Relaxed point defects in ZnGa2O4 (Fd-3m)

Each is one defect in a periodic cell, named by the atoms that it adds and removes. Nearby atoms may have rearranged, and its site needn't be the most stable one. Unless it was free, the lattice is the bulk crystal's, which may come from another functional.

O in place of one Zn atom (Ga24O49Zn11, charge -2), loosely relaxed in r2SCAN:
84
Lattice="-8.3281 -4.1641 4.1641 -4.1641 4.1641 8.3281 -4.1641 8.3281 -4.1641" pbc="T T T"
Ga -4.181 6.258 -2.103
Ga -6.228 8.302 -2.089
O -6.181 6.27 -2.03
O -10.271 4.016 -0.15
Ga -6.23 6.203 -0.057
O -4.283 6.27 -0.078
O -6.193 8.188 -0.081
Ga -2.036 2.071 0.002
Ga -8.374 4.167 -0.017
O -8.147 6.137 0.006
O -4.057 1.98 0.09
O -6.347 4.22 0.086
Zn -7.284 1.037 1.038
Zn -7.266 9.389 1.005
O -10.103 6.568 1.552
O -4.069 0.082 1.988
O -10.525 1.966 1.979
O -2.188 1.984 1.991
O -8.225 4.281 1.972
O -6.321 6.141 1.972
Ga -8.267 6.281 2.01
O -8.447 -0.081 2.127
Ga -4.153 2.07 2.075
O -6.144 2.197 2.14
Ga -6.246 4.165 2.051
O -12.686 3.962 2.243
O -4.259 4.065 2.178
O -8.378 8.289 2.171
O -10.917 5.732 2.414
Zn -9.445 3.193 3.07
Zn -5.218 7.272 3.149
Zn -5.233 -1.07 3.162
O -8.474 -1.929 4.001
O -10.345 -0.08 4.045
O -6.162 4.091 4.045
O -8.486 6.318 3.989
O -10.342 8.167 3.981
Ga -8.327 -0.023 4.133
Ga -6.282 2.129 4.121
O -4.272 2.189 4.054
Ga -12.518 4.127 4.144
Ga -8.346 8.316 4.138
O -6.348 0.209 4.157
O -8.27 2.016 4.231
Ga -4.149 4.16 4.159
Ga -10.477 6.179 4.189
O -6.366 8.415 4.249
O -8.262 10.282 4.243
O -10.54 4.155 4.368
O -12.488 6.104 4.362
Zn -11.444 1.032 5.209
Zn -7.334 5.209 5.176
Zn -11.458 9.315 5.162
O -8.212 0.115 6.125
O -6.343 2.033 6.127
O -4.073 4.248 6.124
O -8.263 8.403 6.118
Ga -6.216 0.078 6.174
Ga -8.343 2.085 6.215
O -12.416 4.22 6.183
O -10.509 6.124 6.162
Ga -6.264 8.321 6.228
Ga -10.442 4.13 6.285
O -8.438 4.066 6.343
Ga -12.525 6.212 6.279
O -14.499 6.311 6.342
O -6.195 6.338 6.297
O -12.564 8.197 6.307
Ga -14.572 8.314 6.279
O -10.318 2.142 6.374
Zn -9.288 -1.102 7.25
Zn -5.174 3.15 7.307
Zn -9.364 7.267 7.283
O -8.412 2.167 8.211
O -10.302 4.047 8.249
O -12.578 6.309 8.234
Ga -10.393 2.043 8.345
Ga -8.316 4.155 8.333
Ga -14.602 6.283 8.333
O -10.483 0.063 8.419
O -12.39 1.974 8.43
O -6.357 4.249 8.408
O -10.494 1.979 10.299
Ga -12.492 2.071 10.44

O in place of one Zn atom (Ga24O49Zn11, charge +1, atomic moments summing to 0.9 μB), loosely relaxed in r2SCAN:
84
Lattice="-8.3281 -4.1641 4.1641 -4.1641 4.1641 8.3281 -4.1641 8.3281 -4.1641" pbc="T T T"
Ga -4.165 6.221 -2.098
Ga -6.236 8.323 -2.079
O -6.16 6.303 -2.007
O -10.265 3.994 -0.14
O -4.257 6.298 -0.098
O -6.163 8.204 -0.084
Ga -2.114 2.085 0.029
Ga -8.34 4.14 -0.006
Ga -6.231 6.223 -0.036
O -4.075 1.988 0.115
O -6.353 4.249 0.102
O -8.233 6.144 0.111
Zn -7.272 1.034 1.035
Zn -7.298 9.355 1.019
O -11.342 5.519 1.199
O -10.561 6.202 1.928
O -4.061 0.091 2.001
O -10.511 1.947 1.977
O -2.17 1.99 2.001
O -8.23 4.279 1.986
O -6.277 6.141 1.977
Ga -4.153 2.07 2.106
Ga -6.215 4.144 2.067
Ga -8.174 6.233 2.06
O -8.496 8.158 2.138
O -8.42 -0.101 2.18
O -6.148 2.175 2.178
O -12.629 3.991 2.227
O -4.242 4.054 2.183
Zn -5.212 -1.042 3.144
Zn -9.4 3.138 3.082
Zn -5.167 7.293 3.122
O -8.496 6.299 3.99
O -10.348 8.158 3.992
O -8.43 -1.9 4.057
O -10.308 -0.102 4.068
Ga -6.247 2.131 4.149
O -4.266 2.182 4.083
O -6.143 4.098 4.056
Ga -8.338 8.304 4.149
Ga -8.332 0.078 4.156
Ga -12.494 4.14 4.153
Ga -4.144 4.166 4.164
O -6.366 8.378 4.241
O -8.254 10.264 4.235
O -6.34 0.13 4.278
O -8.235 2.029 4.251
O -10.5 4.277 4.253
O -12.375 6.143 4.252
Ga -10.426 6.232 4.309
Zn -11.447 1.034 5.217
Zn -7.281 5.201 5.202
Zn -11.466 9.355 5.187
O -8.21 0.129 6.149
O -12.386 4.249 6.134
O -4.056 4.278 6.145
O -8.247 8.376 6.122
Ga -6.25 0.177 6.239
Ga -8.337 2.132 6.239
O -6.335 2.077 6.152
O -10.509 6.141 6.206
Ga -6.254 8.309 6.234
O -10.307 2.175 6.339
Ga -10.418 4.146 6.268
O -8.429 4.099 6.342
Ga -12.523 6.224 6.253
O -14.492 6.303 6.325
O -12.571 8.205 6.323
Ga -14.568 8.324 6.258
O -6.127 6.327 6.36
Zn -9.346 -1.041 7.278
Zn -5.159 3.187 7.328
Zn -9.368 7.292 7.32
O -8.403 2.183 8.22
O -10.304 4.055 8.241
O -12.586 6.299 8.229
Ga -10.38 2.069 8.334
Ga -8.325 4.167 8.343
Ga -14.587 6.227 8.321
O -10.487 0.091 8.428
O -12.372 1.988 8.414
O -6.342 4.278 8.433
O -10.487 1.992 10.316
Ga -12.458 2.085 10.373

O in place of one Zn atom (Ga24O49Zn11, charge -1, atomic moments summing to 0.9 μB), loosely relaxed in r2SCAN:
84
Lattice="-8.3281 -4.1641 4.1641 -4.1641 4.1641 8.3281 -4.1641 8.3281 -4.1641" pbc="T T T"
Ga -4.172 6.258 -2.111
Ga -6.21 8.325 -2.091
O -6.165 6.295 -2.032
O -10.268 4.012 -0.158
Ga -6.232 6.209 -0.062
O -4.277 6.284 -0.09
O -6.178 8.196 -0.085
Ga -2.038 2.082 -0.008
Ga -8.37 4.153 -0.023
O -8.171 6.143 0.034
O -4.052 1.98 0.099
O -6.351 4.234 0.089
Zn -7.282 1.036 1.032
Zn -7.283 9.371 1.004
O -10.171 6.492 1.605
O -4.054 0.09 1.986
O -10.53 1.969 1.969
O -2.173 1.988 1.991
O -8.238 4.272 1.972
O -6.31 6.139 1.973
Ga -8.227 6.249 2.02
O -8.45 -0.071 2.124
Ga -4.144 2.077 2.08
O -6.142 2.188 2.142
Ga -6.24 4.153 2.052
O -8.436 8.229 2.146
O -12.642 3.99 2.241
O -4.258 4.065 2.18
O -10.989 5.702 2.325
Zn -5.217 -1.051 3.132
Zn -9.43 3.155 3.089
Zn -5.207 7.274 3.151
O -8.475 -1.924 3.996
O -10.353 -0.072 4.038
O -6.165 4.083 4.042
O -8.513 6.294 3.98
O -10.359 8.134 3.968
Ga -8.344 -0.021 4.126
Ga -6.279 2.122 4.115
O -4.273 2.185 4.059
Ga -8.349 8.313 4.135
O -6.345 0.182 4.188
O -8.263 2.005 4.239
Ga -12.516 4.12 4.161
Ga -4.154 4.163 4.163
O -6.382 8.407 4.234
O -8.267 10.28 4.229
O -12.424 6.121 4.335
Ga -10.446 6.193 4.296
O -10.52 4.206 4.35
Zn -11.45 1.031 5.207
Zn -7.321 5.193 5.182
Zn -11.455 9.33 5.165
O -8.213 0.109 6.125
O -6.345 2.043 6.13
O -4.069 4.259 6.125
O -8.273 8.4 6.105
Ga -6.243 0.119 6.176
Ga -8.348 2.092 6.22
O -12.408 4.224 6.171
O -10.505 6.125 6.207
Ga -6.266 8.316 6.222
Ga -10.436 4.122 6.298
O -8.436 4.067 6.341
Ga -12.533 6.215 6.282
O -14.5 6.301 6.323
O -6.2 6.341 6.288
O -12.557 8.199 6.305
Ga -14.573 8.32 6.277
O -10.32 2.145 6.365
Zn -9.32 -1.07 7.271
Zn -5.17 3.17 7.302
Zn -9.35 7.285 7.308
O -8.408 2.165 8.213
O -12.58 6.301 8.226
Ga -10.392 2.047 8.347
O -10.299 4.045 8.252
Ga -8.312 4.156 8.332
Ga -14.601 6.278 8.322
O -10.487 0.071 8.424
O -12.387 1.976 8.428
O -6.348 4.26 8.416
O -10.492 1.984 10.304
Ga -12.494 2.081 10.436

O in place of one Ga atom (Ga23O49Zn12, charge +1, atomic moments summing to 1.8 μB), loosely relaxed in r2SCAN:
84
Lattice="-8.3281 -4.1641 4.1641 -4.1641 4.1641 8.3281 -4.1641 8.3281 -4.1641" pbc="T T T"
Ga -4.157 6.366 -2.087
O -6.137 6.407 -1.985
O -10.33 4.057 -0.083
O -4.272 6.332 -0.125
O -6.151 8.256 -0.095
Ga -2.096 2.102 -0.02
Ga -8.356 4.168 0.024
Ga -6.255 6.263 0.002
O -4.082 1.997 0.08
O -6.36 4.275 0.097
O -8.237 6.142 0.079
Zn -7.279 1.039 1.024
Zn -11.438 5.241 1.031
Zn -7.311 9.373 1.058
O -4.07 0.116 1.977
O -10.557 1.951 2.009
O -2.187 2.024 1.967
O -8.251 4.279 1.997
O -6.34 6.161 1.982
O -8.475 8.207 2.035
Ga -2.092 0.058 2.085
Ga -4.173 2.103 2.077
Ga -6.258 4.182 2.087
Ga -8.305 6.319 2.084
O -8.374 -0.103 2.184
O -6.159 2.197 2.155
O -12.59 4.138 2.195
O -4.27 4.083 2.167
O -10.343 6.385 2.229
Zn -5.192 -1.04 3.106
Zn -9.361 3.091 3.105
Zn -5.221 7.287 3.141
O -10.348 -0.082 4
O -8.456 6.102 4.038
O -8.436 -1.974 4.065
Ga -6.253 2.089 4.133
O -4.269 2.185 4.057
O -6.151 4.065 4.071
Ga -8.335 0 4.157
O -6.359 0.105 4.195
Ga -12.521 4.169 4.19
Ga -4.162 4.163 4.155
Ga -10.407 6.135 4.158
O -8.236 1.974 4.265
O -10.524 4.198 4.258
O -12.369 6.171 4.271
O -6.198 8.457 4.299
O -8.205 10.56 4.29
O -10.205 8.227 4.377
O -8.801 8.334 4.633
Zn -11.459 1.04 5.191
Zn -7.258 5.178 5.241
Zn -11.54 9.485 5.351
Ga -6.176 -0.002 6.126
O -12.401 4.243 6.147
O -4.079 4.264 6.143
O -10.509 6.089 6.138
O -8.508 8.431 6.055
O -8.173 0.083 6.172
O -6.331 1.965 6.151
Ga -14.585 8.315 6.25
O -10.303 2.143 6.344
Ga -8.316 2.061 6.253
O -8.418 4.043 6.349
Ga -10.418 4.111 6.253
Ga -12.497 6.235 6.254
O -14.478 6.338 6.336
O -6.16 6.363 6.323
O -12.594 8.224 6.355
Zn -9.359 -1.04 7.287
Zn -5.245 3.147 7.252
Zn -9.514 7.181 7.371
O -8.414 2.166 8.24
O -10.311 4.048 8.23
O -12.575 6.358 8.234
Ga -10.413 2.061 8.328
Ga -8.333 4.163 8.328
Ga -14.579 6.184 8.303
O -10.502 0.082 8.426
O -12.393 1.977 8.425
O -6.353 4.284 8.412
O -10.492 1.97 10.314
Ga -14.478 4.167 10.33
Ga -12.472 2.078 10.408

O in place of one Ga atom (Ga23O49Zn12, charge -1), loosely relaxed in r2SCAN:
84
Lattice="-8.3281 -4.1641 4.1641 -4.1641 4.1641 8.3281 -4.1641 8.3281 -4.1641" pbc="T T T"
Ga -4.192 6.185 -2.137
Ga -6.237 8.325 -2.072
Ga -2.147 4.17 -1.964
O -6.163 6.34 -1.997
O -3.986 4.363 -1.736
O -10.304 4.111 -0.115
O -4.257 6.407 -0.053
O -6.15 8.233 -0.112
Ga -2.056 2.073 0.047
Ga -8.341 4.147 -0.011
O -8.22 6.101 -0.001
Ga -6.231 6.23 -0.04
O -4.062 1.973 0.119
O -6.375 4.227 0.096
Zn -7.323 1.039 1.05
Zn -7.29 9.381 1.008
Zn -11.44 5.193 1.073
O -8.514 8.178 1.781
O -10.455 1.967 1.95
O -6.342 6.148 1.925
O -4.073 0.104 1.999
O -2.177 1.989 2.012
O -8.247 4.301 1.987
Ga -8.333 6.33 1.953
Ga -4.174 2.09 2.08
Ga -6.274 4.168 2.065
Ga -10.339 8.382 2.144
O -8.469 -0.098 2.169
O -6.174 2.188 2.164
O -12.582 4.071 2.194
O -4.277 4.086 2.163
O -10.287 6.306 2.216
Zn -5.162 7.204 3.028
Zn -9.384 3.146 3.101
Zn -5.21 -1.016 3.155
O -4.272 2.211 4.045
O -8.146 6.414 4.016
O -10.462 8.192 4.032
O -8.396 -1.999 4.083
O -6.156 4.083 4.053
O -10.247 -0.114 4.169
Ga -8.31 0.002 4.184
O -6.394 0.125 4.212
Ga -6.26 2.083 4.153
Ga -12.493 4.171 4.151
Ga -4.165 4.172 4.151
Ga -10.485 6.337 4.162
O -7.888 7.843 4.209
O -8.251 2.02 4.258
O -10.468 4.329 4.262
O -12.454 6.134 4.276
O -6.416 8.171 4.295
O -8.204 10.455 4.303
Zn -11.466 1.044 5.167
Zn -11.439 9.352 5.183
Zn -7.196 5.15 5.298
O -6.349 2.033 6.136
O -4.076 4.28 6.134
O -10.509 6.168 6.144
O -8.216 0.118 6.153
Ga -8.334 2.083 6.244
Ga -10.404 4.189 6.239
O -12.395 4.269 6.163
O -10.326 2.201 6.336
O -8.425 4.086 6.35
Ga -12.527 6.238 6.251
O -14.513 6.338 6.349
O -12.604 8.207 6.327
O -6.148 6.336 6.405
Zn -9.348 -1.016 7.275
Zn -5.185 3.109 7.309
Zn -9.37 7.278 7.294
O -8.435 2.196 8.233
O -10.325 4.091 8.232
O -12.661 6.299 8.229
Ga -10.411 2.102 8.325
Ga -8.329 4.169 8.348
Ga -14.68 6.297 8.319
O -10.507 0.112 8.415
O -12.401 1.994 8.42
O -6.347 4.261 8.439
O -10.511 2.011 10.305
Ga -10.416 0.022 10.403
Ga -12.491 2.1 10.425

O in place of one Ga atom (Ga23O49Zn12, charge -3), loosely relaxed in r2SCAN:
84
Lattice="-8.3281 -4.1641 4.1641 -4.1641 4.1641 8.3281 -4.1641 8.3281 -4.1641" pbc="T T T"
Ga -4.182 6.195 -2.155
O -6.167 6.452 -1.928
O -3.908 4.381 -1.749
O -10.268 4.091 -0.121
O -6.165 8.277 -0.071
Ga -2.082 2.098 -0.023
Ga -8.321 4.167 0.003
Ga -6.239 6.276 0.019
O -4.283 6.395 -0.046
O -4.08 1.99 0.071
O -6.335 4.27 0.074
O -8.212 6.144 0.082
Zn -7.319 1.035 1.018
Zn -11.437 5.138 1.033
Zn -7.313 9.373 1.077
O -4.071 0.118 1.982
O -10.449 2.032 1.993
O -2.176 2.014 1.98
Ga -4.168 2.1 2.044
O -8.201 4.249 1.96
O -6.32 6.149 1.994
O -8.461 8.195 2.01
Ga -10.318 8.313 2.037
Ga -2.059 0.047 2.105
O -4.249 4.08 2.149
Ga -6.245 4.174 2.052
O -10.318 6.3 2.128
O -8.383 -0.117 2.19
O -6.15 2.181 2.154
O -12.595 4.108 2.213
Ga -8.302 6.306 2.151
Zn -5.173 -1.042 3.138
Zn -9.346 3.151 3.107
Zn -5.231 7.303 3.153
O -10.788 8.096 3.9
O -4.251 2.194 4.036
O -8.486 6.111 4.02
O -8.401 -2.022 4.054
O -10.229 -0.119 4.104
Ga -6.236 2.096 4.147
O -6.123 4.073 4.051
Ga -4.141 4.167 4.138
Ga -8.303 -0.012 4.151
O -6.339 0.114 4.208
Ga -12.499 4.154 4.171
Ga -10.356 6.203 4.154
O -8.207 2.001 4.254
O -10.525 4.199 4.271
O -12.423 6.096 4.276
O -6.147 8.467 4.312
O -8.156 10.592 4.314
O -9.754 8.415 5.003
Zn -11.448 1.03 5.102
Zn -7.299 5.227 5.186
Zn -11.464 9.453 5.329
O -8.217 0.093 6.106
O -6.321 1.996 6.134
O -4.055 4.26 6.119
Ga -8.3 2.058 6.245
Ga -10.417 4.122 6.236
O -12.394 4.234 6.169
O -10.522 6.07 6.154
Ga -12.492 6.224 6.245
Ga -6.267 8.344 6.187
O -10.298 2.141 6.336
O -8.414 4.041 6.347
O -14.472 6.347 6.326
O -6.129 6.322 6.332
O -12.593 8.224 6.335
Ga -14.565 8.314 6.256
Zn -9.404 7.339 7.121
Zn -9.302 -1.047 7.287
Zn -5.186 3.11 7.305
O -8.409 2.186 8.24
O -10.311 4.049 8.236
O -12.559 6.361 8.212
Ga -10.389 2.068 8.323
Ga -8.323 4.18 8.321
Ga -14.627 6.185 8.321
O -10.476 0.086 8.412
O -12.365 1.973 8.412
O -6.349 4.281 8.423
O -10.48 1.984 10.307
Ga -12.481 2.078 10.403

O in place of one Ga atom (Ga23O49Zn12, charge -5), loosely relaxed in r2SCAN:
84
Lattice="-8.3281 -4.1641 4.1641 -4.1641 4.1641 8.3281 -4.1641 8.3281 -4.1641" pbc="T T T"
Ga -4.52 5.721 -2.357
Ga -6.179 8.394 -2.056
O -6.248 6.465 -1.968
O -3.681 4.447 -1.316
O -10.282 4.065 -0.129
O -6.249 8.285 -0.093
Ga -1.991 2.091 -0.016
Ga -8.325 4.163 -0.003
Ga -6.273 6.34 0.037
O -4.024 1.974 0.058
O -6.342 4.304 0.118
O -8.215 6.135 0.055
O -4.388 6.462 0.07
Zn -7.25 1.058 0.967
Zn -11.418 5.13 1.057
Zn -7.335 9.36 1.091
O -4.052 0.133 1.945
O -10.337 2.006 1.944
O -2.134 2.037 1.959
Ga -4.112 2.114 2.023
O -8.199 4.262 1.955
O -6.392 6.176 2.039
O -10.273 6.326 1.997
O -8.299 -0.136 2.118
Ga -10.325 0.055 2.067
O -6.107 2.203 2.119
O -4.219 4.093 2.104
Ga -6.238 4.206 2.055
Ga -8.37 6.307 2.149
O -8.508 8.222 2.055
O -12.615 4.177 2.195
Zn -5.131 -1.056 3.087
Zn -9.382 3.193 3.089
Zn -5.251 7.296 3.167
O -11.17 8.049 3.687
O -8.327 -2.057 3.988
O -4.224 2.206 4.015
O -6.085 4.1 4.031
O -8.47 6.149 4.046
O -10.082 -0.157 4.109
Ga -8.209 -0.002 4.05
O -6.278 0.138 4.138
Ga -6.203 2.116 4.114
Ga -12.431 4.163 4.103
Ga -4.081 4.164 4.082
O -8.149 2.055 4.165
O -10.526 4.131 4.289
O -6.207 8.433 4.348
O -8.211 10.5 4.304
O -12.559 6.027 4.384
Ga -10.118 6.793 4.532
Zn -11.463 1.005 4.908
Zn -7.26 5.227 5.184
Zn -11.434 9.306 5.2
O -9.713 8.335 5.558
O -8.27 0.155 5.923
O -6.313 2.007 6.089
O -4.031 4.228 6.085
Ga -6.228 -0.055 6.165
Ga -8.31 2.072 6.159
Ga -10.429 4.098 6.177
O -12.395 4.21 6.246
O -10.518 6.03 6.246
Ga -14.544 8.287 6.239
O -10.285 2.124 6.3
O -8.385 4.05 6.314
Ga -12.526 6.154 6.27
O -6.088 6.32 6.315
O -12.607 8.189 6.342
O -14.528 6.317 6.39
Zn -9.073 -1.005 7.302
Zn -5.182 3.103 7.263
Zn -9.353 7.354 7.278
O -8.385 2.191 8.189
O -10.273 4.033 8.216
O -12.547 6.357 8.214
Ga -10.348 2.051 8.276
Ga -8.287 4.164 8.287
O -10.432 0.071 8.386
O -12.342 1.958 8.39
O -6.313 4.278 8.389
Ga -14.642 6.182 8.366
O -10.446 1.961 10.27
Ga -12.441 2.049 10.368

O in place of one Ga atom (Ga23O49Zn12, charge -2, atomic moments summing to 0.9 μB), loosely relaxed in r2SCAN:
84
Lattice="-8.3281 -4.1641 4.1641 -4.1641 4.1641 8.3281 -4.1641 8.3281 -4.1641" pbc="T T T"
Ga -4.178 6.208 -2.158
O -6.171 6.357 -1.999
O -10.298 4.089 -0.119
O -4.28 6.381 -0.077
O -6.172 8.237 -0.106
Ga -2.068 2.104 0.017
Ga -8.336 4.162 -0.02
O -8.227 6.13 0.022
Ga -6.242 6.249 -0.023
O -4.074 1.991 0.101
O -6.35 4.268 0.095
Zn -7.344 1.052 1.032
Zn -11.45 5.166 1.041
Zn -7.307 9.366 1.057
O -4.083 0.115 1.993
O -10.49 2.025 2.003
O -2.186 2.004 1.995
O -8.242 4.292 1.966
O -6.361 6.165 1.978
Ga -8.363 6.318 1.985
O -8.471 8.183 1.962
Ga -2.083 0.007 2.084
Ga -4.175 2.102 2.074
Ga -6.268 4.187 2.069
O -8.389 -0.097 2.22
O -6.166 2.197 2.166
O -12.609 4.089 2.193
O -4.268 4.091 2.16
O -10.337 6.326 2.156
Ga -10.337 8.382 2.152
Zn -5.22 -1.013 3.146
Zn -9.385 3.156 3.106
Zn -5.227 7.301 3.114
O -4.259 2.206 4.05
O -8.48 6.05 4.017
O -10.522 8.186 4.021
O -8.404 -1.994 4.086
O -10.271 -0.096 4.102
O -6.137 4.083 4.054
Ga -4.151 4.181 4.15
Ga -10.506 6.322 4.132
Ga -8.315 0.012 4.176
Ga -6.247 2.089 4.158
Ga -12.509 4.162 4.154
O -10.522 4.295 4.249
O -6.358 0.131 4.253
O -8.233 2.033 4.258
O -12.468 6.131 4.264
O -6.026 8.512 4.327
O -8.196 10.492 4.295
O -7.907 7.29 4.533
Zn -11.458 1.052 5.148
Zn -11.434 9.366 5.184
Zn -7.186 5.136 5.304
O -8.238 0.131 6.134
O -6.347 2.042 6.143
O -12.394 4.266 6.139
O -4.065 4.28 6.131
O -10.514 6.167 6.132
Ga -8.332 2.09 6.243
Ga -10.42 4.189 6.222
Ga -12.515 6.247 6.249
Ga -6.276 8.342 6.213
O -10.324 2.198 6.325
O -14.49 6.359 6.32
O -12.597 8.237 6.318
O -8.435 4.083 6.354
O -6.109 6.329 6.383
O -8.163 8.503 6.451
Zn -9.344 -1.013 7.271
Zn -5.175 3.123 7.315
Zn -9.375 7.301 7.265
O -8.441 2.206 8.231
O -10.331 4.092 8.223
O -12.565 6.384 8.21
Ga -10.418 2.103 8.315
Ga -8.34 4.18 8.34
Ga -14.648 6.212 8.314
O -10.498 0.116 8.406
O -12.391 1.992 8.416
O -6.359 4.28 8.427
O -10.496 2.005 10.304
Ga -10.407 0.008 10.406
Ga -12.473 2.103 10.423

O in place of one Ga atom (Ga23O49Zn12, charge -4, atomic moments summing to 0.9 μB), loosely relaxed in r2SCAN:
84
Lattice="-8.3281 -4.1641 4.1641 -4.1641 4.1641 8.3281 -4.1641 8.3281 -4.1641" pbc="T T T"
Ga -4.269 6.051 -2.185
Ga -6.199 8.38 -2.074
O -6.21 6.456 -1.95
O -3.775 4.365 -1.478
O -10.28 4.077 -0.125
O -4.31 6.416 -0.051
O -6.168 8.286 -0.087
Ga -2.041 2.099 -0.028
Ga -8.322 4.164 -0.005
Ga -6.255 6.304 0.016
O -4.049 1.973 0.069
O -6.341 4.287 0.093
O -8.222 6.144 0.079
Zn -7.274 1.047 0.99
Zn -11.418 5.149 1.056
Zn -7.316 9.361 1.07
O -4.055 0.125 1.968
O -10.454 2.022 1.977
O -2.136 2.024 1.974
Ga -4.132 2.104 2.032
Ga -6.237 4.189 2.045
O -8.201 4.251 1.953
O -6.338 6.16 1.996
O -8.48 8.204 2.009
Ga -10.352 8.314 2.044
O -8.346 -0.125 2.147
O -6.123 2.192 2.132
O -4.227 4.086 2.124
O -10.303 6.308 2.128
O -12.593 4.096 2.185
Ga -8.332 6.305 2.152
Zn -5.153 -1.048 3.112
Zn -9.384 3.183 3.093
Zn -5.234 7.296 3.154
O -11.02 8.132 3.772
O -8.357 -2.033 4.021
O -4.232 2.199 4.019
O -6.099 4.087 4.032
O -8.463 6.134 4.028
O -10.155 -0.136 4.1
Ga -8.26 0.001 4.096
Ga -6.221 2.108 4.124
Ga -12.459 4.166 4.134
Ga -4.111 4.164 4.113
O -6.311 0.124 4.183
O -8.185 2.034 4.194
O -10.511 4.234 4.268
O -12.436 6.079 4.315
Ga -10.297 6.455 4.281
O -6.172 8.453 4.318
O -8.19 10.52 4.305
Zn -11.444 1.013 5.016
Zn -7.283 5.225 5.176
Zn -11.337 9.326 5.242
O -9.587 8.32 5.416
O -8.266 0.136 5.989
O -6.314 2.016 6.095
O -4.031 4.24 6.101
Ga -8.298 2.064 6.206
Ga -10.416 4.111 6.202
O -12.404 4.206 6.171
O -10.54 6.034 6.218
Ga -14.536 8.303 6.239
O -10.3 2.139 6.302
O -8.4 4.044 6.324
Ga -12.506 6.188 6.259
O -14.486 6.332 6.341
O -6.094 6.311 6.316
O -12.584 8.206 6.343
Zn -9.403 7.331 7.176
Zn -9.177 -1.013 7.282
Zn -5.173 3.1 7.286
O -8.396 2.192 8.215
O -10.294 4.037 8.223
O -12.57 6.349 8.225
Ga -10.358 2.058 8.299
Ga -8.3 4.164 8.302
Ga -14.642 6.187 8.334
O -10.45 0.077 8.393
O -12.346 1.965 8.397
O -6.322 4.283 8.402
O -10.459 1.971 10.289
Ga -12.451 2.055 10.385
Ga -14.537 4.178 10.354

Zn in place of one O atom (Ga24O47Zn13, charge +2), loosely relaxed in r2SCAN:
84
Lattice="-8.3281 -4.1641 4.1641 -4.1641 4.1641 8.3281 -4.1641 8.3281 -4.1641" pbc="T T T"
Ga -4.137 6.25 -2.025
O -6.114 6.379 -1.966
Ga -6.253 8.354 -2.024
O -4.222 6.389 -0.075
O -6.111 8.268 -0.065
Ga -2.102 2.135 0.005
O -10.33 4.153 -0.012
Ga -8.277 4.201 0.028
Ga -6.201 6.273 0.02
O -4.047 1.978 0.102
O -6.305 4.295 0.123
O -8.202 6.187 0.133
Zn -12.315 4.39 0.201
Zn -7.265 1.052 1.044
Zn -7.262 9.411 1.06
Zn -10.792 5.681 1.617
O -4.042 0.099 1.984
O -10.496 2.006 1.995
O -2.169 1.99 1.991
O -8.215 4.307 2.013
O -6.277 6.173 2.01
Ga -10.401 0.016 2.089
Ga -4.149 2.091 2.095
Ga -6.206 4.174 2.102
Ga -8.192 6.295 2.12
O -8.417 -0.074 2.182
O -6.132 2.189 2.177
O -12.521 4.132 2.167
O -4.237 4.07 2.194
O -8.433 8.246 2.187
Zn -5.182 -1.04 3.115
Zn -9.35 3.133 3.139
Zn -5.161 7.319 3.153
O -8.402 -2.002 4.084
O -10.307 -0.076 4.073
Ga -6.255 2.07 4.131
O -4.259 2.186 4.093
O -6.132 4.067 4.093
O -8.428 6.367 4.063
O -10.305 8.241 4.054
Ga -8.328 0.013 4.163
O -6.342 0.07 4.248
Ga -12.463 4.202 4.205
Ga -4.152 4.167 4.177
Ga -8.319 8.367 4.174
O -8.235 1.986 4.254
O -10.478 4.305 4.272
O -12.36 6.187 4.287
Ga -10.376 6.288 4.285
O -6.347 8.452 4.261
O -8.223 10.425 4.267
Zn -11.445 1.051 5.226
Zn -7.275 5.209 5.215
Zn -11.434 9.407 5.225
O -8.242 0.071 6.147
O -6.394 1.921 6.095
O -8.23 8.452 6.143
Ga -6.259 -0.019 6.232
Ga -8.359 2.07 6.235
O -12.369 4.299 6.182
O -10.482 6.174 6.207
Ga -14.517 8.36 6.24
Ga -10.389 4.176 6.28
O -4.056 4.266 6.258
Ga -12.472 6.275 6.286
O -6.143 6.361 6.347
O -10.314 2.19 6.357
O -8.398 4.067 6.357
O -14.459 6.388 6.385
O -12.559 8.27 6.384
Zn -5.338 2.994 7.141
Zn -9.374 -1.042 7.304
Zn -9.337 7.314 7.326
O -8.398 2.187 8.23
Ga -10.396 2.091 8.34
O -10.298 4.072 8.251
Ga -8.314 4.166 8.337
O -12.569 6.393 8.269
O -10.505 0.099 8.448
O -12.388 1.979 8.443
O -6.232 4.264 8.431
Ga -14.519 6.252 8.358
O -10.498 1.993 10.322
Ga -12.485 2.136 10.39
